Relaxed structures: Sb(0001) on Al-ended LiAlO2(101) (γ-LiAlO2 structure)

The metal film is strained to fit the substrate, and the learned potential PET-MAD placed it. DFT then relaxed the substrate's upper half and the film's two nearest planes, with the rest of the film rigid.

The interface (36 Al, 36 Li, 72 O and 48 Sb atoms), relaxed in r2SCAN+rVV10:
192
Lattice="8.0807 0 0 0 15.4281 0 0 0 34.2577" pbc="T T F"
Li 1.503 2.581 5.5
Li 1.503 7.724 5.5
Li 1.503 12.866 5.5
O 0.414 1.273 6.081
O 0.414 6.416 6.081
O 0.414 11.558 6.081
Li 0.271 4.554 6.254
Li 0.271 9.696 6.254
Li 0.271 14.839 6.254
O 2.056 3.995 6.477
O 2.056 9.138 6.477
O 2.056 14.28 6.477
Li 2.047 0.66 6.793
Li 2.047 5.803 6.793
Li 2.047 10.945 6.793
Li 5.678 4.245 7.146
Li 5.678 9.387 7.146
Li 5.678 14.53 7.146
O 5.776 1.044 7.212
O 5.776 6.187 7.212
O 5.776 11.33 7.212
Al 7.399 1.695 7.369
Al 7.399 6.838 7.369
Al 7.399 11.981 7.369
O 7.33 3.477 7.586
O 7.33 8.62 7.586
O 7.33 13.763 7.586
O 3.009 1.705 7.983
Al 2.741 3.452 7.975
O 3.009 6.848 7.983
Al 2.741 8.595 7.975
O 3.009 11.99 7.983
Al 2.741 13.738 7.975
Al 4.511 0.915 8.41
O 4.24 4.291 8.418
Al 4.511 6.058 8.41
O 4.24 9.434 8.418
Al 4.511 11.2 8.41
O 4.24 14.576 8.418
O 8.052 0.87 8.824
O 8.052 6.012 8.824
O 8.052 11.155 8.824
Al 8.032 4.252 9.026
Al 8.032 9.395 9.026
Al 8.032 14.537 9.026
O 1.565 3.623 9.306
O 1.565 8.765 9.306
O 1.565 13.908 9.306
Li 1.597 1.633 9.478
Li 1.597 6.775 9.478
Li 1.597 11.918 9.478
O 5.033 1.492 9.987
Li 5.18 3.541 9.969
O 5.033 6.635 9.987
Li 5.18 8.683 9.969
O 5.033 11.778 9.987
Li 5.18 13.826 9.969
Li 6.842 0.983 10.406
O 6.989 4.062 10.438
Li 6.842 6.126 10.406
O 6.989 9.204 10.438
Li 6.842 11.268 10.406
O 6.989 14.347 10.438
Li 2.348 4.184 10.96
Li 2.348 9.327 10.96
Li 2.348 14.469 10.96
O 2.381 1.067 11.124
O 2.381 6.21 11.124
O 2.381 11.353 11.124
Al 4.003 1.671 11.402
Al 4.003 6.813 11.402
Al 4.003 11.956 11.402
O 3.993 3.425 11.603
O 3.993 8.567 11.626
O 3.997 13.712 11.613
O 7.755 1.717 11.936
Al 7.555 3.476 11.983
O 7.763 6.865 11.956
Al 7.564 8.625 11.99
O 7.778 12 11.957
Al 7.566 13.757 11.984
Al 1.159 0.898 12.382
O 0.967 4.279 12.407
Al 1.16 6.03 12.399
Al 1.181 11.184 12.422
O 0.97 14.57 12.439
O 0.975 9.425 12.451
O 4.692 0.853 12.803
O 4.688 5.994 12.797
O 4.708 11.144 12.795
Al 4.691 4.237 12.989
Al 4.706 9.388 13.005
Al 4.709 14.519 12.998
O 6.321 3.647 13.232
O 6.338 8.799 13.245
O 6.342 13.931 13.239
Li 6.36 1.609 13.298
Li 6.351 6.752 13.352
Li 6.386 11.892 13.354
O 1.71 1.507 13.931
Li 1.891 3.551 13.909
Li 1.937 8.628 13.931
Li 1.932 13.818 13.941
O 1.684 6.567 13.996
O 1.744 11.781 13.987
Li 3.463 0.967 14.441
O 3.672 4.046 14.418
Li 3.48 6.085 14.429
Li 3.531 11.251 14.439
O 3.706 14.337 14.44
O 3.698 9.226 14.452
Li 6.929 3.6 15.045
Li 7.082 8.726 15.028
Li 7.113 13.871 15.03
O 7.083 1.419 15.058
O 7.066 6.599 15.13
O 7.189 11.735 15.12
Al 0.701 1.724 15.356
Al 0.7 6.798 15.448
O 0.679 3.48 15.514
Al 0.808 12.003 15.476
O 0.849 8.547 15.625
O 0.858 13.751 15.693
O 4.449 1.747 15.949
O 4.406 6.888 15.876
O 4.529 11.984 15.91
Al 5.834 0.781 16.024
Al 4.186 3.477 16.008
Al 4.307 8.625 16.011
Al 4.3 13.713 16.001
Al 5.963 11.103 16.133
Al 5.832 6.017 16.184
O 5.846 14.532 16.227
O 5.867 9.41 16.279
O 5.706 4.318 16.352
O 1.245 0.938 16.761
Al 1.662 9.451 16.835
Al 1.317 4.281 16.891
O 1 5.944 16.913
O 1.249 11.088 16.863
Al 1.673 14.731 16.875
O 2.944 3.851 17.185
O 3.238 9.042 17.31
O 3.219 14.154 17.257
Sb 5.686 7.365 19.181
Sb 1.486 7.556 19.246
Sb 3.579 11.373 19.24
Sb 7.471 11.412 19.295
Sb 3.777 3.502 19.401
Sb 7.784 3.594 19.399
Sb 5.596 15.23 19.498
Sb 1.506 15.094 19.683
Sb 3.585 6.191 20.704
Sb 5.539 9.941 20.791
Sb 1.513 10.098 20.783
Sb 7.657 6.142 20.854
Sb 1.696 2.303 20.993
Sb 3.625 13.765 21.003
Sb 5.771 2.229 21.105
Sb 7.512 13.796 21.073
Sb 3.627 0.734 23.384
Sb 7.667 0.734 23.384
Sb 1.607 4.591 23.384
Sb 5.647 4.591 23.384
Sb 3.627 8.448 23.384
Sb 7.667 8.448 23.384
Sb 1.607 12.305 23.384
Sb 5.647 12.305 23.384
Sb 3.627 3.305 24.894
Sb 7.667 3.305 24.894
Sb 1.606 7.162 24.894
Sb 5.647 7.162 24.894
Sb 3.627 11.019 24.894
Sb 7.667 11.019 24.894
Sb 1.606 14.876 24.894
Sb 5.647 14.876 24.894
Sb 1.606 2.02 27.165
Sb 5.647 2.02 27.165
Sb 3.627 5.877 27.165
Sb 7.667 5.877 27.165
Sb 1.606 9.734 27.165
Sb 5.647 9.734 27.165
Sb 3.627 13.591 27.165
Sb 7.667 13.591 27.165
Sb 3.627 0.734 28.675
Sb 7.667 0.734 28.675
Sb 1.607 4.591 28.675
Sb 5.647 4.591 28.675
Sb 3.627 8.448 28.675
Sb 7.667 8.448 28.675
Sb 1.607 12.305 28.675
Sb 5.647 12.305 28.675

The substrate's slab alone (36 Al, 36 Li and 72 O atoms), relaxed in r2SCAN+rVV10:
144
Lattice="8.0807 0 0 0 15.4281 0 0 0 34.2577" pbc="T T F"
Li 1.503 2.581 5.5
Li 1.503 7.724 5.5
Li 1.503 12.866 5.5
O 0.414 1.273 6.081
O 0.414 6.416 6.081
O 0.414 11.558 6.081
Li 0.271 4.554 6.254
Li 0.271 9.696 6.254
Li 0.271 14.839 6.254
O 2.056 3.995 6.477
O 2.056 9.138 6.477
O 2.056 14.28 6.477
Li 2.047 0.66 6.793
Li 2.047 5.803 6.793
Li 2.047 10.945 6.793
Li 5.678 4.245 7.146
Li 5.678 9.387 7.146
Li 5.678 14.53 7.146
O 5.776 1.044 7.212
O 5.776 6.187 7.212
O 5.776 11.33 7.212
Al 7.399 1.695 7.369
Al 7.399 6.838 7.369
Al 7.399 11.981 7.369
O 7.33 3.477 7.586
O 7.33 8.62 7.586
O 7.33 13.763 7.586
O 3.009 1.705 7.983
Al 2.741 3.452 7.975
O 3.009 6.848 7.983
Al 2.741 8.595 7.975
O 3.009 11.99 7.983
Al 2.741 13.738 7.975
Al 4.511 0.915 8.41
O 4.24 4.291 8.418
Al 4.511 6.058 8.41
O 4.24 9.434 8.418
Al 4.511 11.2 8.41
O 4.24 14.576 8.418
O 8.052 0.87 8.824
O 8.052 6.012 8.824
O 8.052 11.155 8.824
Al 8.032 4.252 9.026
Al 8.032 9.395 9.026
Al 8.032 14.537 9.026
O 1.565 3.623 9.306
O 1.565 8.765 9.306
O 1.565 13.908 9.306
Li 1.597 1.633 9.478
Li 1.597 6.775 9.478
Li 1.597 11.918 9.478
O 5.033 1.492 9.987
Li 5.18 3.541 9.969
O 5.033 6.635 9.987
Li 5.18 8.683 9.969
O 5.033 11.778 9.987
Li 5.18 13.826 9.969
Li 6.842 0.983 10.406
O 6.989 4.062 10.438
Li 6.842 6.126 10.406
O 6.989 9.204 10.438
Li 6.842 11.268 10.406
O 6.989 14.347 10.438
Li 2.348 4.184 10.96
Li 2.348 9.327 10.96
Li 2.348 14.469 10.96
O 2.381 1.067 11.124
O 2.381 6.21 11.124
O 2.381 11.353 11.124
Al 4.003 1.671 11.403
Al 4.003 6.813 11.403
Al 4.003 11.956 11.403
O 3.99 3.423 11.62
O 3.99 8.566 11.62
O 3.99 13.708 11.62
O 7.775 1.719 11.936
O 7.775 6.862 11.936
O 7.775 12.005 11.936
Al 7.569 3.478 11.981
Al 7.569 8.621 11.981
Al 7.569 13.764 11.981
Al 1.17 0.89 12.404
O 0.979 4.278 12.426
Al 1.17 6.033 12.404
O 0.979 9.421 12.426
Al 1.17 11.176 12.404
O 0.979 14.564 12.426
O 4.697 0.849 12.796
O 4.697 5.991 12.796
O 4.697 11.134 12.796
Al 4.698 4.231 13.009
Al 4.698 9.374 13.009
Al 4.698 14.517 13.009
O 6.336 3.65 13.225
O 6.336 8.793 13.225
O 6.336 13.936 13.225
Li 6.371 1.617 13.284
Li 6.371 6.759 13.284
Li 6.371 11.902 13.284
Li 1.936 3.502 13.914
Li 1.936 8.645 13.914
Li 1.936 13.788 13.914
O 1.721 1.462 13.975
O 1.721 6.605 13.975
O 1.721 11.747 13.975
Li 3.493 0.964 14.427
Li 3.493 6.107 14.427
Li 3.493 11.25 14.427
O 3.704 4.057 14.459
O 3.704 9.199 14.459
O 3.704 14.342 14.459
O 7.117 1.446 15.026
Li 7.043 3.546 15.018
O 7.117 6.589 15.026
Li 7.043 8.689 15.018
O 7.117 11.732 15.026
Li 7.043 13.832 15.018
Al 0.731 1.701 15.426
Al 0.731 6.844 15.426
Al 0.731 11.987 15.426
O 0.801 3.452 15.581
O 0.801 8.594 15.581
O 0.801 13.737 15.581
O 4.474 1.711 15.896
O 4.474 6.853 15.896
O 4.474 11.996 15.896
Al 5.866 0.767 15.961
Al 5.866 5.91 15.961
Al 5.866 11.053 15.961
Al 4.266 3.441 16.06
Al 4.266 8.584 16.06
Al 4.266 13.726 16.06
O 5.83 4.25 16.265
O 5.83 9.393 16.265
O 5.83 14.535 16.265
Al 1.643 4.402 16.747
Al 1.643 9.544 16.747
Al 1.643 14.687 16.747
O 1.066 0.83 16.854
O 1.066 5.973 16.854
O 1.066 11.116 16.854
O 3.125 3.85 17.268
O 3.125 8.993 17.268
O 3.125 14.135 17.268

The strained film alone (48 Sb atoms), relaxed in r2SCAN+rVV10:
48
Lattice="8.0807 0 0 0 15.4281 0 0 0 34.2577" pbc="T T F"
Sb 2.933 3.483 19.301
Sb 6.973 3.483 19.301
Sb 0.913 7.34 19.301
Sb 4.953 7.34 19.301
Sb 2.933 11.197 19.301
Sb 6.973 11.197 19.301
Sb 0.913 15.054 19.301
Sb 4.953 15.054 19.301
Sb 0.913 2.154 20.84
Sb 4.953 2.154 20.84
Sb 2.933 6.011 20.84
Sb 6.974 6.011 20.84
Sb 0.913 9.868 20.84
Sb 4.953 9.868 20.84
Sb 2.933 13.725 20.84
Sb 6.974 13.725 20.84
Sb 2.935 0.64 23.259
Sb 6.975 0.64 23.259
Sb 0.915 4.497 23.259
Sb 4.955 4.497 23.259
Sb 2.935 8.354 23.259
Sb 6.975 8.354 23.259
Sb 0.915 12.211 23.259
Sb 4.955 12.211 23.259
Sb 2.935 3.211 24.769
Sb 6.975 3.211 24.769
Sb 0.914 7.068 24.769
Sb 4.955 7.068 24.769
Sb 2.935 10.925 24.769
Sb 6.975 10.925 24.769
Sb 0.914 14.782 24.769
Sb 4.955 14.782 24.769
Sb 0.914 1.925 27.04
Sb 4.955 1.925 27.04
Sb 2.935 5.782 27.04
Sb 6.975 5.782 27.04
Sb 0.914 9.639 27.04
Sb 4.955 9.639 27.04
Sb 2.935 13.497 27.04
Sb 6.975 13.497 27.04
Sb 2.935 0.64 28.551
Sb 6.975 0.64 28.551
Sb 0.915 4.497 28.551
Sb 4.955 4.497 28.551
Sb 2.935 8.354 28.551
Sb 6.975 8.354 28.551
Sb 0.915 12.211 28.551
Sb 4.955 12.211 28.551
